Relaxed point defects in SrNb2O6 (P21/c)

Each is one defect in a periodic cell, named by the atoms that it adds and removes. Nearby atoms may have rearranged, and its site needn't be the most stable one. Unless it was free, the lattice is the bulk crystal's, which may come from another functional.

One interstitial Be atom (BeNb32O96Sr16, charge +2), relaxed in r2SCAN:
145
Lattice="-7.6521 0 -11.0486 7.7819 0 -11.0428 7.717 -11.2014 0.0029" pbc="T T T"
O 5.923 -7.587 -20.654
O 2.044 -2.97 -20.716
O 3.554 -6.392 -19.765
O 0.5 -0.784 -19.788
O 4.394 -9.19 -18.891
O 7.429 -9.157 -18.885
O 4.365 -3.578 -18.889
Nb 7.732 -11.06 -18.167
O 5.875 -5.815 -18.201
O -1.84 -0.247 -18.225
Nb 3.788 -5.437 -18.138
O 9.734 -10.42 -18.03
O 2.011 -4.791 -18.005
Sr 5.887 -8.211 -16.993
O 8.102 -6.84 -16.861
O 0.363 -1.25 -16.858
O 3.691 -1.257 -16.859
O 3.679 -6.862 -16.847
O 4.233 -9.978 -16.281
O 7.535 -9.981 -16.293
O -0.169 -4.394 -16.286
O 4.221 -4.38 -16.287
Sr 9.739 -8.651 -16.184
Sr 2.024 -3.016 -16.171
Sr 2.028 -8.637 -16.135
O 5.904 -6.421 -15.146
O -1.822 -0.842 -15.133
Nb 0.188 -5.766 -14.956
Nb 4.124 -5.808 -14.978
Nb 7.918 -5.815 -15.031
Nb -3.609 -0.211 -15.001
Nb 0.162 -0.168 -14.984
Nb 4.108 -0.209 -14.997
O 9.746 -11.012 -14.94
O 2.037 -5.373 -14.902
O 0.491 -7.658 -14.25
O 8.208 -7.684 -14.273
O 0.481 -2.08 -14.252
O 3.52 -2.053 -14.251
O 3.524 -7.628 -14.246
O 7.393 -10.473 -13.366
O 4.346 -10.447 -13.373
O 12.069 -10.449 -13.371
O 7.406 -4.879 -13.372
O -0.363 -4.842 -13.368
O 4.393 -4.811 -13.369
O 5.848 -8.205 -12.688
Nb -3.74 -3.092 -12.741
Nb 7.654 -3.054 -12.732
O -1.879 -2.541 -12.65
O 5.856 -2.519 -12.669
Nb -0.004 -8.572 -12.644
Nb 3.769 -8.61 -12.631
Nb 7.711 -8.574 -12.646
Nb 11.485 -8.617 -12.633
Nb 0.084 -2.981 -12.637
Nb 3.788 -3 -12.639
O 1.984 -9.222 -12.472
O 9.701 -9.228 -12.471
O 1.982 -3.64 -12.47
Sr 5.847 -5.843 -11.453
Sr -1.877 -0.177 -11.484
Sr 5.871 -0.176 -11.491
Sr -1.846 -5.846 -11.45
O -4.283 -1.637 -11.359
O 8.292 -1.63 -11.385
O 0.334 -7.169 -11.34
O 3.66 -7.165 -11.336
O 8.052 -7.18 -11.336
O 11.379 -7.18 -11.336
O 0.353 -1.57 -11.347
O 3.646 -1.567 -11.348
Be -5.718 -2.396 -11.204
O 11.914 -9.657 -10.765
O -0.207 -9.631 -10.75
O 4.19 -9.638 -10.753
O 7.504 -9.649 -10.765
O -3.456 -4.042 -10.767
O -0.207 -4.033 -10.764
O 4.196 -4.038 -10.768
O 7.437 -4.023 -10.77
Sr 9.708 -10.988 -10.638
Sr 1.993 -5.429 -10.623
Sr 9.712 -5.448 -10.62
Sr 1.991 -10.858 -10.522
O -1.851 -1.959 -9.672
O 5.864 -1.964 -9.682
O 5.871 -7.588 -9.61
Nb 7.853 -8.258 -9.452
Nb 4.083 -8.193 -9.458
Nb 11.787 -8.225 -9.463
Nb 0.121 -2.633 -9.46
Nb 4.008 -2.611 -9.476
O 1.994 -8.561 -9.399
O 9.721 -8.632 -9.415
Nb 0.114 -8.223 -9.443
O 2.008 -3.028 -9.419
Nb -3.6 -2.628 -9.449
Nb 7.691 -2.648 -9.422
O 3.511 -6.353 -8.735
O 8.177 -6.366 -8.722
O 0.439 -6.321 -8.739
O -4.204 -0.804 -8.739
O 0.467 -0.76 -8.742
O 3.49 -0.776 -8.747
O 4.348 -3.561 -7.867
O -0.373 -3.535 -7.856
O 4.316 -9.183 -7.85
O 7.365 -9.162 -7.839
O 7.39 -3.552 -7.825
O 5.822 -5.82 -7.155
O -1.896 -0.236 -7.171
Nb 7.681 -11.059 -7.122
Nb 3.745 -11.024 -7.113
Nb 11.454 -11.017 -7.112
Nb 7.69 -5.494 -7.093
Nb -0.056 -5.424 -7.132
Nb 3.744 -5.379 -7.122
O 1.957 -4.778 -6.972
O 9.671 -10.403 -6.946
Sr 5.83 -8.23 -5.957
Sr -1.896 -2.605 -5.927
Sr 5.824 -2.61 -5.912
O 3.616 -6.854 -5.821
O 8.035 -6.869 -5.795
O 0.302 -1.253 -5.818
O 3.629 -1.254 -5.819
O -0.235 -4.38 -5.255
O 4.162 -4.387 -5.253
O 4.16 -9.978 -5.248
O 7.481 -9.987 -5.231
Sr 1.96 -3.012 -5.128
O 5.831 -6.434 -4.103
O -1.889 -0.84 -4.095
Nb 4.042 -5.884 -4.015
O 9.688 -11.051 -3.883
O 1.971 -5.38 -3.886
Nb 0.099 -0.182 -3.937
O 3.449 -7.672 -3.234
O 0.398 -2.123 -3.248
O 3.499 -2.112 -3.242
O 7.339 -10.475 -2.321
O 4.263 -4.89 -2.327
O 5.783 -8.21 -1.645
O 1.949 -3.542 -1.284

One interstitial Be atom (BeNb16O48Sr8, charge +2), loosely relaxed in HSE06:
73
Lattice="7.717 -5.6007 0.0029 7.717 5.6007 0.0029 -0.0649 0 11.0457" pbc="T T T"
O 7.396 -4.013 0.28
O 4.194 1.576 0.287
O 7.47 1.584 0.304
O 11.84 1.582 0.301
Sr 1.936 0.161 0.414
Sr 9.652 0.33 0.564
O 9.649 -2.954 1.395
O 5.807 -1.991 1.404
O 5.795 3.613 1.406
Nb 3.935 -2.617 1.606
Nb 7.616 -2.649 1.621
Nb 11.749 -2.647 1.615
O 9.66 2.657 1.634
Nb 7.736 2.973 1.617
O 3.475 -0.772 2.326
O 8.078 -0.801 2.34
O 11.197 -0.811 2.342
O 8.093 4.843 2.324
O 7.36 -3.572 3.214
O 4.225 2.015 3.211
O 7.321 2.038 3.192
O 11.975 2.012 3.181
Nb 7.619 -5.482 3.941
O 5.761 -0.203 3.905
O 13.494 -0.205 3.905
Nb 7.613 0.125 3.946
Nb 3.675 0.175 3.951
Nb 11.398 0.163 3.953
O 1.902 0.766 4.095
O 9.62 0.768 4.068
Sr 5.772 -2.624 5.129
Sr 5.762 2.976 5.147
O 11.301 -1.243 5.25
O 3.573 -1.26 5.252
O 7.947 -1.241 5.254
O 7.962 4.344 5.261
O 7.438 -4.399 5.803
O 4.087 1.198 5.806
O 7.441 1.208 5.813
O 11.812 1.215 5.811
Sr 9.622 -3.008 5.925
Sr 9.623 2.555 5.923
O 5.762 -0.802 6.972
O 13.492 -0.797 6.972
Nb 3.984 -0.254 7.061
Nb 7.775 -0.154 7.129
Nb 11.717 -0.19 7.112
Nb 7.784 5.41 7.077
O 1.9 0.18 7.164
O 9.625 0.162 7.176
O 8.037 -2.086 7.83
O 11.174 -2.073 7.833
O 3.409 -2.059 7.852
O 8.062 3.527 7.855
O 7.305 -4.859 8.725
O 4.172 0.738 8.723
O 7.269 0.772 8.72
O 11.948 0.788 8.723
Nb 7.556 -3.045 9.368
O 5.74 -2.564 9.442
Nb 3.874 2.546 9.364
O 5.717 3.021 9.449
Nb 7.714 2.629 9.467
Nb 11.407 2.622 9.472
O 9.584 2.006 9.647
O 9.599 -3.512 9.761
Sr 5.777 -0.198 10.638
Sr 13.417 -0.202 10.643
O 8.149 -1.629 10.743
O 3.556 -1.568 10.751
O 11.04 -1.634 10.75
O 7.91 4.031 10.753
Be 9.592 -2.395 10.908

One interstitial Be atom (BeNb16O48Sr8, charge +1, atomic moments summing to 0.9 μB), relaxed in HSE06:
73
Lattice="7.717 -5.6007 0.0029 7.717 5.6007 0.0029 -0.0649 0 11.0457" pbc="T T T"
O 7.368 -4.021 0.298
O 4.184 1.581 0.29
O 7.469 1.586 0.306
O 11.851 1.577 0.305
Sr 1.936 0.166 0.424
Sr 9.643 0.336 0.56
O 9.627 -2.96 1.407
O 5.803 -1.971 1.406
O 5.792 3.611 1.407
Nb 7.607 -2.652 1.625
Nb 3.935 -2.611 1.598
Nb 11.741 -2.638 1.61
O 9.667 2.648 1.646
Nb 7.742 2.985 1.603
O 3.476 -0.768 2.326
O 8.079 -0.797 2.341
O 11.19 -0.804 2.348
O 8.098 4.848 2.334
O 7.348 -3.566 3.224
O 4.21 2.023 3.206
O 7.325 2.046 3.189
O 11.99 2.018 3.176
O 5.764 -0.192 3.905
O 13.498 -0.207 3.901
Nb 7.622 0.133 3.944
Nb 7.628 -5.479 3.952
Nb 3.681 0.162 3.967
Nb 11.408 0.175 3.952
O 1.9 0.768 4.094
O 9.625 0.78 4.067
Sr 5.776 -2.615 5.135
Sr 5.761 2.969 5.14
O 3.572 -1.277 5.228
O 7.965 -1.248 5.229
O 11.308 -1.244 5.232
O 7.966 4.339 5.258
O 7.439 -4.402 5.805
O 4.09 1.189 5.804
O 7.448 1.205 5.814
O 11.819 1.212 5.807
Sr 9.631 -3.013 5.922
Sr 9.627 2.549 5.94
O 5.796 -0.811 6.962
O 13.492 -0.806 6.962
Nb 3.99 -0.249 7.096
Nb 7.762 -0.173 7.129
Nb 11.706 -0.203 7.112
Nb 7.785 5.402 7.088
O 9.641 0.144 7.157
O 1.899 0.181 7.16
O 3.427 -2.069 7.843
O 8.047 -2.105 7.827
O 11.176 -2.078 7.8
O 8.088 3.53 7.845
O 7.294 -4.868 8.729
O 4.192 0.709 8.706
O 7.323 0.749 8.722
O 11.959 0.785 8.717
Nb 7.548 -3.046 9.376
Nb 3.818 2.561 9.371
O 5.765 2.987 9.429
O 5.747 -2.553 9.452
Nb 11.372 2.604 9.476
Nb 7.645 2.651 9.461
O 9.601 2.003 9.658
O 9.555 -3.517 9.8
Sr 5.765 -0.189 10.616
Sr 13.407 -0.224 10.628
O 3.554 -1.57 10.758
O 8.131 -1.626 10.756
O 11 -1.613 10.794
O 7.929 4.039 10.786
Be 9.57 -2.386 10.927
